Relaxed structures from a DFT study of atomic F adsorbed on Rh(111) precovered with 15.9 Si per nm²

They can include metastable forms and reference structures, such as a clean host or a free molecule. Learned potentials proposed many of the starting structures, and made any amorphous part.

A slab (FRh64Si16), relaxed in rev-vdW-DF2 with the first 32 atoms held:
81
Lattice="10.7803 0 0 -5.3901 9.336 0 0 0 22.5" pbc="T T F"
Rh 0 1.556 6
Rh 2.695 1.556 6
Rh 5.39 1.556 6
Rh 8.085 1.556 6
Rh -1.347 3.89 6
Rh 1.347 3.89 6
Rh 4.043 3.89 6
Rh 6.738 3.89 6
Rh -2.695 6.224 6
Rh 0 6.224 6
Rh 2.695 6.224 6
Rh 5.39 6.224 6
Rh -4.043 8.558 6
Rh -1.348 8.558 6
Rh 1.348 8.558 6
Rh 4.043 8.558 6
Rh 1.347 0.778 8.2
Rh 4.043 0.778 8.2
Rh 6.738 0.778 8.2
Rh 9.433 0.778 8.2
Rh 0 3.112 8.2
Rh 2.695 3.112 8.2
Rh 5.39 3.112 8.2
Rh 8.085 3.112 8.2
Rh -1.347 5.446 8.2
Rh 1.347 5.446 8.2
Rh 4.043 5.446 8.2
Rh 6.738 5.446 8.2
Rh -2.695 7.78 8.2
Rh 0 7.78 8.2
Rh 2.695 7.78 8.2
Rh 5.39 7.78 8.2
Rh 8.082 0.004 10.356
Rh 10.771 0.006 10.357
Rh 1.346 2.341 10.366
Rh 4.036 2.336 10.365
Rh 6.73 2.338 10.363
Rh 9.428 2.335 10.356
Rh -2.697 4.674 10.366
Rh -0.008 4.682 10.381
Rh 2.686 4.673 10.366
Rh 5.385 4.673 10.365
Rh -4.043 7.005 10.371
Rh -1.351 7.004 10.389
Rh 1.331 7.002 10.381
Rh 4.036 7 10.366
Rh -2.698 9.335 10.372
Rh -0.007 9.334 10.367
Rh 0.002 1.557 12.633
Rh 5.393 1.562 12.635
Rh 8.09 1.553 12.632
Rh -1.348 3.871 12.609
Rh 1.345 3.895 12.643
Rh 4.043 3.89 12.637
Rh 6.734 3.884 12.636
Rh 2.689 6.223 12.643
Rh -4.055 8.565 12.611
Rh 1.363 8.568 12.61
Rh 4.042 8.556 12.633
Rh 2.691 1.562 12.651
Rh -2.713 6.21 12.686
Rh 5.383 6.224 12.651
Rh -1.344 8.579 12.694
Rh -0.017 6.234 12.81
Si -1.499 7.082 14.502
Si 8.12 0.016 14.573
Si 10.769 0.007 14.563
Si 2.621 0.055 14.582
Si 5.487 0.076 14.566
Si 1.345 2.345 14.587
Si 4.054 2.343 14.588
Si 6.746 2.33 14.588
Si 9.436 2.296 14.573
Si 8.07 4.549 14.566
Si 0.001 4.563 14.587
Si 2.723 4.652 14.581
Si 5.39 4.655 14.588
Si 4.032 6.999 14.587
Si 6.654 7.04 14.582
Si 1.44 7.054 14.586
F -1.272 6.966 16.107
